Relaxed point defects in LaB3O6 (C2/c)

Each is one defect in a periodic cell, named by the atoms that it adds and removes. Nearby atoms may have rearranged, and its site needn't be the most stable one. Unless it was free, the lattice is the bulk crystal's, which may come from another functional.

O in place of one B atom (B23La8O49, charge -2, atomic moments summing to 0.9 μB), loosely relaxed in r2SCAN:
80
Lattice="-9.9432 0 0.0143 3.9217 -8.1776 -5.2022 -3.9217 -8.1776 5.2022" pbc="T T T"
B 0.882 -8.714 -4.773
O -5.796 -9.081 -4.094
La -6.857 -6.493 -3.981
B -6.98 -9.961 -3.908
O 1.764 -9.111 -3.746
B -4.915 -8.747 -3.038
O -6.871 -10.701 -2.671
O -1.856 -6.759 -2.669
O -0.044 -11.621 -2.629
O -4.074 -9.746 -2.576
O -0.972 -8.976 -2.563
O -4.969 -7.51 -2.572
O 0.969 -5.682 -2.533
O -6.057 -4.806 -2.451
B -6.017 -11.696 -2.227
B -1.024 -7.699 -2.169
B -6.088 -3.524 -2.129
O -2.783 -11.34 -1.516
O -7.737 -7.334 -1.465
La -3.907 -5.693 -1.416
O -2.845 -3.086 -1.386
La -4.008 -13.885 -1.277
B -3.98 -10.47 -1.322
La 0.979 -9.833 -1.315
B -8.898 -6.437 -1.293
B -4.029 -2.216 -1.256
O -5.149 -11.374 -1.156
O -0.147 -7.327 -1.121
O -5.218 -3.096 -1.096
B -6.93 -15.726 -0.366
O -7.78 -11.841 -0.441
B -1.938 -11.667 -0.425
B -6.864 -7.708 -0.418
B -1.93 -3.499 -0.405
O -9.092 -13.948 -0.08
O -3.896 -9.741 -0.085
O -2.935 -7.515 -0.056
O -8.842 -5.678 -0.052
O -2.936 -15.65 -0.029
O -2.03 -12.907 0.035
O -1.113 -10.665 0.046
O -6.933 -8.979 -0.019
O -1.97 -4.769 -0.006
O -7.954 -3.42 0.003
O -3.97 -1.47 -0.007
O -6.092 -14.731 0.089
O -6.021 -6.727 0.064
O -1.03 -2.546 0.051
O -7.003 -0.635 0.096
B -3.056 -8.759 0.397
B -8.001 -4.689 0.422
O -8.371 -11.226 0.596
O -4.618 -13.262 1.101
O -4.767 -5.059 1.09
O -9.804 -9.041 1.2
La -6.013 -10.87 1.326
B -1.015 -9.965 1.316
La -1 -6.553 1.3
B -5.94 -5.959 1.276
La -5.953 -2.475 1.302
B -5.93 -14.02 1.383
O -2.233 -9.117 1.503
O -7.118 -5.047 1.466
O -6.889 -13.094 1.789
B -3.817 -12.894 2.198
B -8.894 -8.698 2.228
B -3.898 -4.711 2.152
O -10.877 -10.746 2.548
O -5.059 -9.012 2.493
O -5.868 -6.702 2.524
O -9.862 -4.755 2.497
O -8.939 -7.424 2.622
O -3.056 -5.697 2.617
O -3.969 -11.66 2.687
O -8.027 -9.641 2.721
B -5.046 -7.753 2.927
O -11.67 -7.263 3.718
La -2.969 -9.805 3.87
O -4.11 -7.492 3.924
B -2.988 -6.426 3.92

O in place of one B atom (B23La8O49, charge -4, atomic moments summing to 0.9 μB), loosely relaxed in r2SCAN:
80
Lattice="-9.9432 0 0.0143 3.9217 -8.1776 -5.2022 -3.9217 -8.1776 5.2022" pbc="T T T"
B 0.554 -8.65 -4.329
O -5.817 -9.063 -4.072
B -7.014 -9.966 -3.853
La 2.888 -6.589 -3.852
B -2.12 -5.95 -3.767
O 1.781 -9.115 -3.608
O -0.501 -8.593 -3.174
B -4.956 -8.806 -2.986
O 0.123 -11.48 -2.842
O -6.835 -10.73 -2.612
O -4.124 -9.851 -2.61
O -2.11 -6.781 -2.616
O -5.023 -7.581 -2.453
O 0.952 -5.571 -2.508
O -6.016 -4.828 -2.491
B -6.037 -11.744 -2.156
B -1.188 -7.806 -2.102
B -6.108 -3.539 -2.049
O -2.76 -11.458 -1.543
O -7.795 -7.26 -1.421
O -2.738 -3.089 -1.441
B -3.93 -10.556 -1.329
O -1.858 -8.839 -1.313
B 0.954 -6.371 -1.292
La -4.059 -13.956 -1.164
O -0.227 -7.182 -1.159
La -4.029 -5.713 -1.227
B -3.953 -2.237 -1.234
O -5.132 -11.442 -1.088
La -9.068 -9.81 -1.127
O -5.088 -3.221 -1.063
B -1.812 -11.852 -0.496
B -6.858 -7.649 -0.444
B -1.913 -3.503 -0.376
O -0.732 -11.16 -0.23
O -3.805 -9.734 -0.183
O -6.754 -8.936 -0.14
B -2.723 -8.737 -0.113
O -8.886 -13.807 0.017
O -7.801 -11.632 -0.013
O -8.921 -5.594 -0.038
O -2.027 -4.775 0.025
O -3.959 -1.507 0.004
O -6.16 -14.739 0.116
O -2.145 -13.058 0.063
O -6.076 -6.643 0.106
O -1.029 -2.57 0.113
O -6.983 -0.647 0.089
O -3.122 -7.372 0.158
O -7.914 -3.408 0.162
O -3.085 -15.596 0.25
B -8.002 -12.845 0.489
B -8.045 -4.678 0.522
O -9.251 -8.63 0.975
O -2.096 -8.849 1.24
O -4.841 -13.25 1.269
La -5.873 -10.601 1.282
La -10.862 -6.67 1.289
O -4.877 -5.032 1.254
B -6.034 -5.954 1.384
La -5.882 -2.376 1.362
O -7.218 -13.208 1.615
O -7.251 -5.159 1.584
B -3.895 -12.843 2.223
B -8.809 -8.666 2.245
B -3.877 -4.611 2.164
O -3.965 -11.568 2.603
O -5.964 -6.771 2.584
O -9.935 -4.829 2.616
O -7.968 -9.705 2.688
O -4.873 -8.905 2.662
O -3.046 -5.563 2.725
O -10.922 -10.784 2.848
B -5.012 -7.651 3.07
O -9.134 -7.616 3.054
La -12.729 -9.853 3.809
O -11.765 -7.261 3.765
B -2.98 -6.341 3.935
O -4.189 -7.185 4.112
B -10.85 -7.585 4.804

La in place of one O atom (B24La9O47, charge +1), loosely relaxed in r2SCAN:
80
Lattice="-9.9432 0 0.0143 3.9217 -8.1776 -5.2022 -3.9217 -8.1776 5.2022" pbc="T T T"
B 0.919 -8.736 -4.836
O -5.821 -9.271 -3.995
B -7.017 -10.153 -3.808
La 2.858 -6.762 -3.847
O 1.752 -9.106 -3.736
B -4.915 -8.812 -3.012
O -1.004 -8.732 -2.691
O -4.993 -7.512 -2.679
O -1.938 -6.463 -2.701
O -7.099 -10.863 -2.586
O 0.978 -5.62 -2.552
O -0.063 -11.638 -2.482
O -4.032 -9.745 -2.495
B -1.102 -7.478 -2.226
O -6.189 -4.829 -2.188
B -6.401 -11.992 -1.736
B -6.518 -3.564 -1.569
La -4.021 -13.874 -1.369
O -2.883 -11.473 -1.388
La 1.064 -9.715 -1.443
O -7.77 -7.287 -1.431
O -2.926 -3.253 -1.417
B -4.071 -10.518 -1.26
B 0.99 -6.357 -1.318
La -3.958 -5.781 -1.256
B -4.074 -2.321 -1.254
O -0.217 -7.172 -1.155
O -5.235 -11.304 -1.012
O -5.314 -3.036 -0.946
O -7.565 -3.609 -0.483
O -8.632 -13.427 -0.415
B -7.431 -12.474 -0.353
B -1.975 -11.685 -0.366
B -1.98 -3.589 -0.412
B -6.922 -7.628 -0.331
O -2.89 -7.522 -0.162
O -2.853 -15.667 -0.085
O -8.813 -5.616 -0.061
O -3.9 -1.483 -0.087
O -3.901 -9.715 -0.022
O -1.99 -4.855 -0.016
O -5.923 -14.904 0.061
O -1.684 -12.898 0.123
O -1.27 -10.573 0.106
O -7.065 -8.876 0.107
O -6.019 -6.692 0.132
O -1.119 -2.617 0.073
O -7.082 -0.68 0.081
B -7.846 -4.734 0.28
B -3.061 -8.712 0.392
O -4.55 -13.236 1.025
O -6.903 -12.935 1.096
La -9.382 -11.906 1.105
O -4.732 -4.962 1.06
B -5.855 -13.968 1.173
O -9.809 -9.175 1.194
La -5.882 -10.607 1.289
La -10.835 -6.491 1.339
B -5.894 -5.846 1.314
B -1.172 -9.86 1.427
O -7.091 -4.933 1.422
La -5.903 -2.37 1.389
O -2.284 -8.97 1.57
B -3.864 -4.666 2.143
B -3.827 -12.838 2.161
B -8.862 -8.801 2.189
O -3.013 -5.709 2.471
O -11.046 -10.723 2.634
O -8.082 -9.877 2.613
O -8.823 -7.546 2.579
O -5.79 -6.492 2.602
O -9.797 -4.83 2.583
O -4.003 -11.616 2.672
O -4.958 -8.765 2.724
B -4.966 -7.486 3.118
O -11.634 -7.22 3.731
B -12.766 -6.268 3.816
La -3.062 -9.732 3.94
O -4.043 -7.111 4.15
B -10.809 -7.61 4.815

La in place of one O atom (B24La9O47, charge +5), relaxed in r2SCAN:
80
Lattice="-9.9432 0 0.0143 3.9217 -8.1776 -5.2022 -3.9217 -8.1776 5.2022" pbc="T T T"
O -5.802 -9.148 -4.054
B 2.94 -10.019 -3.927
La 2.894 -6.735 -3.855
O 1.755 -9.068 -3.81
B -4.883 -8.757 -3.034
O -1.043 -8.696 -2.711
O -4.896 -7.461 -2.693
O -7.008 -10.731 -2.646
O -4.051 -9.767 -2.553
O -1.926 -6.434 -2.549
O 1.019 -5.586 -2.535
O -6.098 -4.781 -2.458
O 0.013 -11.603 -2.335
B -1.085 -7.489 -2.154
B -6.12 -11.675 -2.133
B -6.44 -3.57 -1.689
La 0.942 -9.493 -1.555
O -2.822 -3.209 -1.508
La -4.028 -13.887 -1.359
O -7.734 -7.241 -1.42
O -2.932 -11.472 -1.349
B -4.056 -10.457 -1.277
B -8.908 -6.325 -1.283
B -4.028 -2.341 -1.311
O -5.299 -11.253 -1.059
O -0.156 -7.202 -1.148
La -4.061 -5.734 -1.122
O -5.208 -3.165 -1.011
O -7.471 -3.702 -0.608
B -1.941 -11.644 -0.403
B -1.969 -3.538 -0.414
B -6.917 -7.629 -0.315
O -8.615 -13.832 -0.176
O -2.844 -7.478 -0.161
O -3.929 -9.644 -0.076
O -3.888 -1.505 -0.14
O -6.902 -0.855 -0.132
O -2.992 -15.598 -0.041
O -6.387 -14.825 -0.014
O -1.205 -10.516 0.011
O -8.848 -5.585 -0.048
O -1.066 -2.578 0.034
O -1.577 -12.835 0.107
O -7.07 -8.901 0.076
O -2.077 -4.77 0.075
O -6.046 -6.661 0.181
B -7.828 -4.736 0.237
B -7.358 -13.919 0.301
B -3.054 -0.526 0.32
B -3.041 -8.682 0.359
La -9.339 -11.797 0.972
O -4.606 -13.162 1.143
O -9.778 -9.115 1.126
O -4.785 -4.917 1.224
O -6.975 -13.036 1.305
La -0.976 -6.491 1.275
La -5.87 -2.442 1.337
La -5.774 -10.435 1.381
B -1.137 -9.819 1.357
B -5.961 -5.818 1.381
O -7.154 -4.891 1.443
O -2.277 -8.997 1.518
B -5.735 -13.713 1.669
B -3.693 -12.759 2.202
B -8.909 -8.785 2.212
B -3.878 -4.639 2.281
O -10.921 -10.724 2.53
O -3.864 -11.516 2.602
O -8.093 -9.872 2.562
O -4.959 -8.75 2.647
O -5.926 -6.524 2.634
O -3.039 -5.688 2.617
O -8.989 -7.571 2.735
O -9.969 -4.781 2.707
B -5.071 -7.503 3.106
O -11.823 -7.463 3.617
B -2.96 -6.475 3.795
La -3.003 -9.791 3.922
O -4.188 -7.155 4.155
B -10.891 -7.81 4.6

La in place of one O atom (B24La9O47, charge -1), loosely relaxed in r2SCAN:
80
Lattice="-9.9432 0 0.0143 3.9217 -8.1776 -5.2022 -3.9217 -8.1776 5.2022" pbc="T T T"
B 0.916 -8.742 -4.765
O -5.912 -9.195 -3.951
B -7.08 -10.128 -3.773
La -6.997 -6.603 -3.81
O 1.679 -9.167 -3.649
B -4.966 -8.787 -2.998
O -4.968 -7.485 -2.67
O -1.921 -6.476 -2.733
O -0.101 -11.691 -2.593
O -7.08 -10.918 -2.595
O -1.054 -8.762 -2.628
O -4.107 -9.727 -2.481
O 1.019 -5.565 -2.521
O -6.172 -4.845 -2.283
B -1.087 -7.496 -2.215
B -6.164 -3.479 -2.021
B -6.354 -12.038 -1.774
La -3.918 -13.875 -1.371
O -2.893 -11.388 -1.409
O -7.758 -7.265 -1.449
O -2.96 -3.225 -1.404
B -4.113 -10.494 -1.254
La -8.869 -9.938 -1.304
B -8.913 -6.335 -1.286
La -3.949 -5.77 -1.306
O -0.203 -7.14 -1.163
B -4.093 -2.281 -1.233
O -5.243 -11.328 -0.992
O -5.349 -3.01 -0.958
O -8.509 -13.624 -0.409
B -7.371 -12.615 -0.424
B -1.993 -11.628 -0.381
B -6.914 -7.637 -0.384
B -2.001 -3.567 -0.414
O -2.883 -7.53 -0.139
O -1.977 -4.844 -0.057
O -3.938 -1.448 -0.067
O -2.798 -15.683 -0.028
O -5.862 -14.913 0.01
O -1.722 -12.877 0.005
O -3.978 -9.682 -0.023
O -7.029 -8.89 0.047
O -8.794 -5.612 -0.037
O -5.988 -6.733 0.09
O -8.012 -3.333 0.143
O -1.179 -2.58 0.093
O -7.118 -0.613 0.133
O -1.342 -10.521 0.165
B -3.112 -8.71 0.425
B -7.992 -4.617 0.491
La -9.261 -11.772 0.871
O -4.477 -13.292 1.01
O -6.824 -12.938 1.027
O -4.678 -5.06 0.981
B -5.794 -13.987 1.139
La -5.931 -10.59 1.306
La -10.79 -6.487 1.29
B -5.869 -5.896 1.264
O -9.975 -9.05 1.371
O -7.022 -4.993 1.45
La -5.999 -2.381 1.38
B -1.268 -9.859 1.504
O -2.425 -9.014 1.636
B -3.846 -4.721 2.072
B -3.826 -12.846 2.174
B -8.895 -8.751 2.228
O -2.954 -5.723 2.441
O -8.702 -7.481 2.522
O -9.681 -4.821 2.53
O -8.108 -9.824 2.638
O -5.719 -6.542 2.569
O -4.094 -11.642 2.682
O -11.139 -10.76 2.679
O -5.038 -8.844 2.777
B -4.936 -7.555 3.102
O -11.52 -7.273 3.617
B -12.693 -6.356 3.757
La -3.07 -9.806 4.038
O -3.958 -7.199 4.079
B -10.773 -7.603 4.776

La in place of one O atom (B24La9O47, charge -3, atomic moments summing to 1.2 μB), loosely relaxed in r2SCAN:
80
Lattice="-9.9432 0 0.0143 3.9217 -8.1776 -5.2022 -3.9217 -8.1776 5.2022" pbc="T T T"
B 0.958 -8.692 -4.748
O -5.84 -9.202 -4.01
B -7.021 -10.097 -3.803
O 1.761 -9.093 -3.652
La -6.991 -6.601 -3.704
B -5.005 -8.837 -2.943
O -1.966 -6.488 -2.774
O -0.058 -11.733 -2.583
O -7.035 -10.861 -2.611
O -1.072 -8.754 -2.615
O 0.959 -5.645 -2.553
O -4.103 -9.768 -2.492
O -5.142 -7.616 -2.434
B -1.14 -7.484 -2.213
B -5.958 -3.632 -1.937
B -6.34 -12.024 -1.808
O -6.492 -4.896 -1.68
La -3.935 -13.835 -1.401
O -2.867 -11.399 -1.436
O -7.837 -7.293 -1.351
La -4.138 -5.651 -1.429
O -2.941 -3.127 -1.404
La -8.866 -9.921 -1.284
B -8.96 -6.325 -1.268
B -4.092 -10.505 -1.247
O -0.274 -7.104 -1.151
B -4.097 -2.2 -1.179
O -5.207 -11.358 -0.996
O -5.318 -2.92 -0.841
O -8.431 -13.628 -0.529
B -7.387 -12.556 -0.508
B -1.996 -11.635 -0.378
B -2.017 -3.516 -0.412
B -6.924 -7.684 -0.346
O -2.873 -7.529 -0.181
O -2.783 -15.649 -0.05
O -8.877 -5.524 -0.083
O -5.867 -14.905 -0.042
O -3.942 -9.703 -0.027
O -7.007 -8.97 -0.002
O -2.045 -4.787 -0.045
O -3.9 -1.422 0.036
O -1.833 -12.877 0.075
O -1.27 -10.546 0.09
O -1.149 -2.554 0.076
O -7.108 -0.601 0.14
O -5.993 -6.841 0.187
O -8.03 -3.28 0.186
B -3.064 -8.709 0.382
B -7.976 -4.593 0.418
La -9.341 -12.039 0.907
O -4.497 -13.304 0.987
O -6.815 -12.933 0.994
O -4.722 -5.06 0.981
B -5.82 -13.984 1.109
La -10.821 -6.464 1.238
La -5.987 -10.632 1.32
O -9.891 -9.021 1.277
B -5.891 -5.919 1.272
O -7.048 -5.018 1.406
La -5.994 -2.394 1.39
B -1.146 -9.889 1.452
O -2.33 -9.033 1.573
B -3.854 -4.754 2.044
B -3.832 -12.877 2.143
B -8.881 -8.675 2.203
O -8.724 -7.374 2.405
O -2.978 -5.788 2.375
O -9.693 -4.8 2.481
O -10.983 -10.773 2.596
O -5.717 -6.515 2.617
O -4.059 -11.67 2.664
O -4.993 -8.826 2.748
O -8.095 -9.647 2.764
B -4.92 -7.547 3.113
O -11.513 -7.331 3.568
B -12.679 -6.386 3.704
La -12.915 -9.835 3.971
O -3.932 -7.2 4.085
B -10.769 -7.612 4.746

La in place of one O atom (B24La9O47, charge +2, atomic moments summing to 0.6 μB), loosely relaxed in r2SCAN:
80
Lattice="-9.9432 0 0.0143 3.9217 -8.1776 -5.2022 -3.9217 -8.1776 5.2022" pbc="T T T"
O -5.828 -9.268 -3.977
B -7.024 -10.147 -3.8
La 2.863 -6.769 -3.845
O 1.74 -9.104 -3.749
B -4.918 -8.817 -2.991
O -1.021 -8.715 -2.719
O -4.993 -7.52 -2.651
O -1.956 -6.443 -2.706
O -7.128 -10.839 -2.557
O 0.983 -5.614 -2.555
O -4.033 -9.762 -2.492
O -0.067 -11.633 -2.449
O -6.187 -4.814 -2.274
B -1.121 -7.464 -2.24
B -6.415 -11.93 -1.737
B -6.507 -3.567 -1.592
La 0.985 -9.63 -1.497
La -4.02 -13.885 -1.368
O -2.901 -11.495 -1.354
O -7.782 -7.286 -1.423
O -2.895 -3.244 -1.44
B -4.076 -10.519 -1.251
B 0.984 -6.346 -1.321
B -4.057 -2.329 -1.271
O -0.226 -7.17 -1.174
La -3.984 -5.786 -1.231
O -5.266 -11.275 -0.987
O -5.283 -3.079 -0.973
O -7.542 -3.631 -0.507
O -8.591 -13.494 -0.375
B -1.957 -11.69 -0.364
B -1.979 -3.587 -0.405
B -7.384 -12.651 -0.347
B -6.936 -7.644 -0.324
O -2.871 -7.516 -0.167
O -2.853 -15.663 -0.097
O -8.832 -5.606 -0.064
O -3.904 -1.487 -0.106
O -3.894 -9.703 -0.023
O -2.023 -4.848 0.004
O -5.952 -14.881 0.055
O -1.617 -12.887 0.137
O -1.247 -10.564 0.084
O -7.085 -8.9 0.1
O -6.033 -6.703 0.144
O -1.11 -2.626 0.089
O -7.062 -0.692 0.084
B -7.846 -4.741 0.27
B -3.009 -0.557 0.345
B -3.045 -8.705 0.386
O -4.554 -13.234 1.031
O -6.899 -12.887 1.071
La -9.371 -11.869 1.113
O -4.748 -4.96 1.089
B -5.843 -13.966 1.18
O -9.792 -9.173 1.168
La -5.813 -10.563 1.331
La -10.839 -6.485 1.332
B -5.908 -5.852 1.327
B -1.161 -9.847 1.411
O -7.107 -4.937 1.424
La -5.915 -2.386 1.376
O -2.272 -8.968 1.564
B -3.813 -12.828 2.157
B -8.855 -8.799 2.176
B -3.876 -4.663 2.17
O -3.02 -5.706 2.495
O -11.015 -10.718 2.615
O -8.077 -9.884 2.591
O -8.831 -7.549 2.582
O -5.802 -6.502 2.613
O -9.846 -4.813 2.627
O -3.971 -11.597 2.654
O -4.944 -8.766 2.724
B -4.972 -7.489 3.127
O -11.648 -7.257 3.725
B -12.78 -6.306 3.816
La -3.035 -9.736 3.96
O -4.051 -7.116 4.16
B -10.812 -7.623 4.814

B in place of one O atom (B25La8O47, charge +1), loosely relaxed in r2SCAN:
80
Lattice="-9.9432 0 0.0143 3.9217 -8.1776 -5.2022 -3.9217 -8.1776 5.2022" pbc="T T T"
B 0.888 -8.693 -4.832
O -5.677 -9.069 -4.154
B -6.895 -9.887 -3.957
O 1.853 -8.981 -3.844
La 2.847 -6.541 -3.829
B -4.893 -8.708 -3.025
O -6.866 -10.483 -2.652
O -0.894 -8.803 -2.7
O 0.098 -11.581 -2.599
O -3.937 -9.619 -2.595
O -2.005 -6.649 -2.616
O -5.117 -7.51 -2.485
O 0.795 -5.657 -2.517
O -6.079 -4.814 -2.501
B -1.092 -7.591 -2.176
B -6.033 -3.528 -2.162
O -6.477 -12.918 -2.111
B -6.281 -11.409 -1.809
O -2.651 -11.265 -1.546
O -2.693 -3.14 -1.519
B -3.848 -10.397 -1.376
La 1.008 -9.715 -1.419
O -7.871 -7.251 -1.391
La -4.009 -13.871 -1.268
La -4.058 -5.701 -1.259
B -3.897 -2.274 -1.347
O -4.999 -11.29 -1.201
B 0.888 -6.354 -1.241
O -5.073 -3.175 -1.179
O -0.299 -7.235 -1.057
B -7.227 -12.499 -1.008
B -1.871 -11.681 -0.442
B -6.924 -7.622 -0.4
B -1.901 -3.494 -0.392
O -3.787 -9.69 -0.101
O -7.82 -3.441 -0.08
O -3.825 -1.547 -0.088
O -6.869 -0.78 -0.089
O -3.09 -15.593 -0.005
O -2.073 -12.916 0.031
O -0.932 -10.774 0.033
O -6.926 -8.911 -0.042
O -8.982 -5.567 -0.011
O -6.081 -14.867 0.102
O -9.066 -13.978 0.055
O -3.004 -7.418 0.068
O -6.097 -6.632 0.097
O -2.072 -4.717 0.122
O -0.981 -2.551 0.054
B -7.911 -13.29 0.248
B -2.981 -8.708 0.415
B -8.024 -4.655 0.418
O -9.604 -9.143 1.073
O -4.859 -13.179 1.158
O -4.869 -4.986 1.212
B -5.999 -14.104 1.346
La -5.818 -10.608 1.266
B -10.811 -9.989 1.269
La -1.075 -6.564 1.317
La -5.868 -2.461 1.262
O -2.038 -9.066 1.409
B -6.038 -5.91 1.352
O -7.265 -13.264 1.48
O -7.252 -5.055 1.537
B -3.925 -12.832 2.175
B -8.813 -8.73 2.172
B -3.927 -4.679 2.223
O -4.854 -8.86 2.416
O -3.897 -11.551 2.529
O -10.761 -10.703 2.53
O -7.895 -9.669 2.633
O -9.002 -7.488 2.638
O -5.952 -6.693 2.567
O -3.157 -5.714 2.732
B -5.052 -7.664 2.968
O -11.79 -7.316 3.792
La -12.825 -9.838 3.868
B -3.098 -6.509 3.943
O -4.257 -7.376 4.093
B -10.824 -7.677 4.777

B in place of one O atom (B25La8O47, charge +3), loosely relaxed in r2SCAN:
80
Lattice="-9.9432 0 0.0143 3.9217 -8.1776 -5.2022 -3.9217 -8.1776 5.2022" pbc="T T T"
O -5.786 -9.129 -4.089
B 2.93 -9.977 -3.943
La -6.92 -6.615 -3.919
O 1.771 -9.098 -3.722
B 0.104 -4.957 -3.143
B -4.918 -8.792 -3.006
O 0.72 -6.162 -2.962
O -6.903 -10.753 -2.684
O 0.013 -11.515 -2.577
O -4.094 -9.835 -2.572
O -1.002 -8.785 -2.555
O -1.959 -6.552 -2.618
O -6.042 -4.772 -2.58
O -4.985 -7.552 -2.542
B -5.899 -11.577 -2.346
O 0.438 -3.969 -2.183
B -1.096 -7.522 -2.131
B -6.085 -3.511 -2.149
B 0.968 -6.368 -1.483
O -2.84 -3.159 -1.491
O -2.775 -11.388 -1.445
O -7.802 -7.226 -1.422
B -3.968 -10.544 -1.293
La -8.976 -9.754 -1.251
La -4.044 -5.711 -1.3
B -4.028 -2.254 -1.294
La -3.895 -13.994 -1.195
O -5.19 -11.475 -1.174
B -8.922 -4.663 -1.087
O -5.215 -3.137 -1.095
O -0.235 -7.155 -1.036
B -6.931 -7.55 -0.367
B -1.967 -3.511 -0.428
B -1.939 -11.721 -0.342
O -2.769 -15.77 -0.218
O -8.915 -13.757 -0.076
O -3.958 -9.791 -0.061
O -8.412 -3.847 -0.09
O -7.999 -11.518 0.032
O -3.028 -7.534 -0.028
O -1.991 -4.769 0.022
O -1.09 -2.519 0.003
O -3.894 -1.539 -0.029
O -5.995 -14.788 0.102
O -2.064 -12.959 0.15
O -1.082 -10.74 0.107
O -7.002 -8.808 0.081
O -6.082 -6.553 0.076
O -6.993 -0.666 0.051
B -8.069 -12.787 0.43
B -3.116 -8.793 0.41
B -2.961 -0.596 0.366
O -4.849 -12.981 1.19
O -9.823 -9.069 1.19
O -4.792 -4.946 1.174
B -8.305 -4.467 1.163
B -6.02 -14.014 1.336
La -6.076 -10.594 1.266
B -1.026 -9.998 1.343
La -1.145 -6.665 1.273
B -5.918 -5.871 1.32
La -5.805 -2.342 1.384
O -7.207 -13.181 1.48
O -2.255 -9.129 1.495
O -7.171 -4.995 1.61
O -9.429 -4.465 1.99
B -8.911 -8.671 2.199
B -3.871 -4.597 2.194
O -8.96 -7.37 2.534
O -5.842 -6.653 2.528
O -10.901 -10.713 2.622
O -4.911 -8.907 2.582
O -2.989 -5.58 2.636
O -8.049 -9.635 2.7
B -4.993 -7.633 2.999
O -11.648 -7.195 3.749
La -2.947 -9.615 3.908
B -12.867 -6.324 3.895
O -4.07 -7.264 4.018
B -10.798 -7.58 4.825

B in place of one O atom (B25La8O47, charge +5), loosely relaxed in r2SCAN:
80
Lattice="-9.9432 0 0.0143 3.9217 -8.1776 -5.2022 -3.9217 -8.1776 5.2022" pbc="T T T"
B 0.876 -8.757 -4.772
La 2.86 -6.578 -4.172
O -5.809 -8.938 -4.014
B 2.921 -9.885 -3.907
O 1.747 -9.019 -3.672
B -5.108 -8.842 -2.826
O 0.734 -5.765 -2.771
O -6.85 -10.667 -2.672
O -2.076 -6.702 -2.688
O 0.017 -11.522 -2.593
O -4.105 -9.683 -2.509
O -0.948 -8.852 -2.54
B -5.853 -11.535 -2.38
B -1.182 -7.611 -2.189
O -5.5 -7.781 -1.97
O -6.56 -4.92 -1.898
B -6.198 -3.518 -1.944
O -2.739 -11.285 -1.515
B 0.648 -6.262 -1.507
O -2.757 -3.171 -1.453
B -3.933 -10.487 -1.279
B -3.93 -2.259 -1.313
La -4.056 -13.987 -1.219
O -5.132 -11.432 -1.204
La -8.933 -9.89 -1.226
La -3.751 -5.584 -1.185
O -5.102 -3.241 -1.184
O -0.345 -7.104 -1.109
B -7.008 -5.705 -0.875
B -6.109 -7.864 -0.699
O -8.277 -6.096 -0.603
B -1.922 -11.701 -0.444
B -1.853 -3.463 -0.395
O -6.798 -8.833 -0.184
O -6.054 -6.48 -0.152
O -2.955 -15.699 -0.08
O -8.975 -13.798 -0.056
O -6.91 -0.737 -0.087
O -6.151 -14.783 0.035
O -2.088 -12.965 -0.011
O -7.88 -11.626 -0.03
O -3.907 -9.765 -0.036
O -3.871 -1.58 -0.028
O -1.01 -10.8 0.063
O -3.05 -7.498 0.053
O -1.857 -4.737 0.05
O -1.059 -2.426 0.057
O -7.956 -3.383 0.21
B -8.073 -12.855 0.427
B -3.054 -8.788 0.455
O -4.976 -13.127 1.108
O -9.697 -9.16 1.157
O -4.817 -4.984 1.224
B -8.194 -4.271 1.161
B -6.111 -14.085 1.293
La -5.943 -10.643 1.307
B -10.887 -10.035 1.298
La -5.869 -2.332 1.324
La -1.084 -6.674 1.382
O -2.12 -9.138 1.455
B -5.957 -5.804 1.49
O -7.339 -13.279 1.562
O -7.196 -5.106 1.65
O -9.389 -4.394 1.944
B -4.008 -12.834 2.067
B -8.871 -8.734 2.227
B -3.863 -4.606 2.223
O -5.921 -6.808 2.426
O -10.854 -10.859 2.524
O -4.808 -8.929 2.523
O -3.944 -11.643 2.622
O -7.939 -9.648 2.698
O -9.058 -7.475 2.66
O -2.981 -5.582 2.654
B -4.983 -7.685 2.938
O -11.771 -7.278 3.727
La -12.878 -9.826 3.916
B -2.981 -6.366 3.876
O -4.194 -7.215 4.011
B -10.853 -7.641 4.744
